Relaxed surfaces of HfTh2O6 (P2/c)

Miller indices refer to the conventional cell with roughly a = 8.7 Å, b = 5.6 Å, c = 5.5 Å, beta = 111.2°. A slab's termination, or an adsorbate's site, needn't be the most stable one. Unless it was free, the lattice is the bulk crystal's, which may come from another functional.

A (21-1) slab (8 Hf, 48 O and 16 Th atoms), relaxed in r2SCAN with the first 34 atoms held:
72
Lattice="7.8611 0 0 2.394 9.8165 0 0 0 27.47" pbc="T T F"
O 1.837 1.982 11.2
O 6.67 2.132 11.194
O 8.042 5.437 11.262
O 4.204 5.489 11.338
Hf 3.743 0.99 11.941
O 10.082 9.114 11.878
Th 2.225 4.305 12.092
Th 6.111 4.28 12.056
Th 4.136 7.721 12.127
Th 8.111 7.746 12.164
Hf 8.086 1.22 12.279
O 4.14 2.912 12.342
O 2.157 6.537 12.881
O 5.158 0.078 13.026
O 2.13 0.227 13.02
O 6.18 6.589 12.957
O 8.158 3.314 13.159
O 7.637 1.105 14.311
O 2.776 4.341 14.444
O 5.804 4.192 14.45
O 4.148 7.646 14.513
O 8.171 7.698 14.589
O 3.794 1.507 15.128
Hf 7.71 3.199 15.191
Th 2.217 6.49 15.306
Th 6.192 6.515 15.343
Th 1.823 0.138 15.414
Th 5.71 0.114 15.378
Hf 4.192 3.429 15.529
O 8.108 5.121 15.592
O 6.124 8.747 16.132
O 2.286 8.799 16.208
O 1.264 2.287 16.276
O 6.098 2.437 16.27
O 2.11 6.705 7.912
O 2.728 0.034 7.999
O 4.138 3.274 8.1
O 8.082 3.304 8.129
O 8.173 9.606 8.112
O 6.18 6.877 8.448
Th 2.172 2.056 8.786
Hf 9.928 8.532 8.847
Th 6.142 2.093 8.876
Th 4.128 5.539 8.921
Th 8.085 5.483 8.926
Hf 6.481 8.865 8.977
O 0.211 0.698 9.065
O 2.221 4.439 9.71
O 6.069 4.375 9.664
O 3.635 7.688 9.83
O 4.213 1.149 9.943
O 8.415 7.757 9.874
O 6.066 8.716 11.043
O 4.262 5.52 16.427
O 3.721 3.27 17.527
O 1.914 6.478 17.596
O 6.694 6.547 17.64
O 1.865 0.044 17.806
O 8.107 9.797 17.76
O 7.724 3.721 18.405
Hf 3.847 5.37 18.493
Th 6.201 8.697 18.549
Th 2.244 8.752 18.544
Th 1.792 2.326 18.594
Hf 8.261 5.703 18.623
Th 5.762 2.363 18.684
O 4.148 7.359 19.022
O 7.713 1.115 19.341
O 3.797 1.144 19.37
O 2.156 4.63 19.358
O 5.206 4.385 19.471
O 8.219 7.531 19.558

A (111) slab (8 Hf, 48 O and 16 Th atoms), relaxed in r2SCAN:
72
Lattice="7.8611 0 0 -1.6464 10.2597 0 0 0 27.5915" pbc="T T F"
O 4.101 3.999 8.017
O 5.987 6.945 8.328
O 0.1 3.146 8.432
O 2.146 6.909 8.438
O -0.533 10.154 8.437
O 5.914 0.107 8.638
Th 2.205 4.579 8.997
Th 5.995 4.62 9.035
Hf -0.196 1.232 9.051
Th 0.035 8.033 9.153
Th 4.073 7.973 9.235
Hf 4.208 1.039 9.524
O 2.674 2.28 9.805
O 1.989 9.359 9.835
O 5.719 2.339 9.885
O 0.1 5.727 9.86
O 4.133 5.726 10.004
O 6.003 8.686 10.467
O 0.184 1.417 10.988
O 2.096 4.519 11.369
O 6.104 4.522 11.497
O 3.522 7.875 11.527
O 4.213 0.853 11.566
O 0.46 7.911 11.634
Th 2.133 2.234 12.129
Hf 2.072 9.117 12.086
Th 6.143 2.22 12.208
Th 0.178 5.626 12.285
Th 4.069 5.645 12.314
Hf 6.416 8.951 12.406
O 0.205 10.176 12.8
O 5.985 6.976 12.92
O 0.241 3.289 13.018
O 4.081 3.335 12.991
O 5.01 10.249 12.984
O 2.149 6.351 13.545
O 2.493 9.362 14.047
O 2.207 2.118 14.601
O 6.047 2.164 14.574
O -0.368 5.464 14.607
O -1.344 8.737 14.671
O 4.437 5.537 14.792
Hf 6.087 6.762 15.186
Th 0.572 10.068 15.277
Th 4.464 10.087 15.307
Th 0.145 3.233 15.383
Th 4.155 3.22 15.462
Hf 2.569 6.596 15.505
O 2.075 4.6 16.025
O 4.181 7.803 15.958
O 0.184 0.932 16.094
O 1.119 7.839 16.064
O 4.192 0.934 16.222
O 6.104 4.036 16.603
O 6.499 7.027 17.125
O 0.509 9.987 17.587
O 0.569 3.114 17.707
O 4.542 9.986 17.731
O 3.614 3.174 17.787
O 2.653 6.354 17.757
Hf 2.08 4.414 18.067
Th 0.569 7.74 18.356
Th 4.607 7.68 18.439
Hf 6.484 4.221 18.541
Th 0.293 0.833 18.557
Th 4.083 0.875 18.594
O 0.374 5.347 18.954
O 6.188 2.307 19.159
O 5.175 5.559 19.155
O 2.495 8.804 19.153
O -1.346 8.768 19.264
O 2.187 1.455 19.574

A (11-1) slab (6 Hf, 36 O and 12 Th atoms), relaxed in r2SCAN with the first 20 atoms held:
54
Lattice="7.8611 0 0 -1.5732 8.2725 0 0 0 27.0003" pbc="T T F"
O 4.191 1.242 11.476
O 2.097 7.03 11.667
Th 0.169 5.7 12.259
Th 4.144 5.708 12.302
O 6.051 4.315 12.487
O 2.213 4.333 12.577
O 6.115 7.079 12.577
O 1.837 1.542 13.008
O 6.67 1.681 13.061
Hf 3.743 0.338 13.3
Hf 0.224 0.416 13.701
O 3.585 7.346 13.939
O 0.557 7.485 13.992
O 4.14 1.948 14.424
O 0.181 4.694 14.423
O 4.204 4.712 14.513
Th 2.225 3.327 14.742
Th 6.111 3.319 14.698
O 0.297 1.997 15.333
O 6.064 7.785 15.525
O 6.044 6.596 7.934
O 2.107 3.821 8.55
Th 4.098 4.973 8.521
O 2.235 6.458 8.534
Th 0.186 5.137 8.566
O 6.12 3.87 8.68
O 5.767 0.71 9.288
O 2.66 0.898 9.271
Hf 5.943 7.792 9.529
Hf 2.501 8.012 9.849
O -0.321 6.641 10.141
O 4.471 6.582 10.167
O 0.175 1.255 10.491
O 4.084 3.927 10.497
O 0.239 4.022 10.57
Th 2.127 2.53 10.713
Th 6.127 2.561 10.805
Th 4.128 6.466 16.195
Th 0.267 6.497 16.288
O 2.155 5.004 16.43
O 6.171 5.1 16.504
O 2.219 7.771 16.509
O 5.784 2.445 16.833
O 2.715 2.386 16.859
Hf -0.107 1.015 17.151
Hf 4.312 1.234 17.471
O 6.061 0.045 17.713
O -0.266 8.129 17.73
O 4.135 5.156 18.32
Th 2.208 3.89 18.434
O 0.159 2.569 18.467
Th 6.157 4.054 18.479
O 0.287 5.206 18.45
O 4.211 2.431 19.066

A (011) slab (6 Hf, 36 O and 12 Th atoms), relaxed in r2SCAN with the first 18 atoms held:
54
Lattice="7.8611 0 0 2.3208 8.4499 0 0 0 26.2576" pbc="T T F"
O 7.479 6.544 11.586
Hf 6.064 7.962 11.595
O 4.451 6.644 11.697
O 1.837 0.716 11.885
O 6.67 0.816 11.996
Hf 2.545 7.848 11.988
O 6.051 3.421 12.688
O 2.213 3.396 12.776
Th 8.03 4.758 13.117
Th 4.144 4.745 13.159
O 2.097 6.211 13.198
O 4.14 0.431 13.33
O 6.115 5.84 14.029
O 0.297 0.059 14.161
Th 2.225 1.513 14.242
Th 6.111 1.525 14.2
O 8.042 2.875 14.583
O 4.204 2.849 14.671
O 3.512 7.416 7.782
O 8.177 7.482 7.917
O 2.823 1.75 8.249
Hf 7.575 0.047 8.438
O 5.94 1.54 8.35
Hf 4.25 0.508 8.463
O 6.087 4.575 8.999
O 2.105 4.656 9.022
Th 4.099 5.787 9.278
Th 7.971 5.757 9.404
O 5.948 7.288 9.491
O 8.155 1.513 9.65
O 2.096 7.244 10.067
Th 2.181 2.652 10.293
O 4.25 1.14 10.417
Th 6.17 2.654 10.426
O 4.118 3.968 10.791
O 8.094 3.938 10.896
O 3.578 5.449 15.375
Hf 2.181 6.876 15.408
O 8.43 5.564 15.488
O 8.144 8.081 15.696
O 5.018 8.086 15.768
Hf 6.526 6.657 15.869
O 2.155 2.197 16.43
O 6.174 2.241 16.516
Th 4.078 3.71 16.906
Th 8.161 3.607 16.95
O 6.129 4.976 16.953
O 2.535 7.709 17.211
O 2.174 4.473 17.749
Th 2.269 0.438 17.826
Th 6.115 0.514 17.877
O 6.579 7.577 17.852
O 4.147 1.784 18.302
O 8.124 1.703 18.407
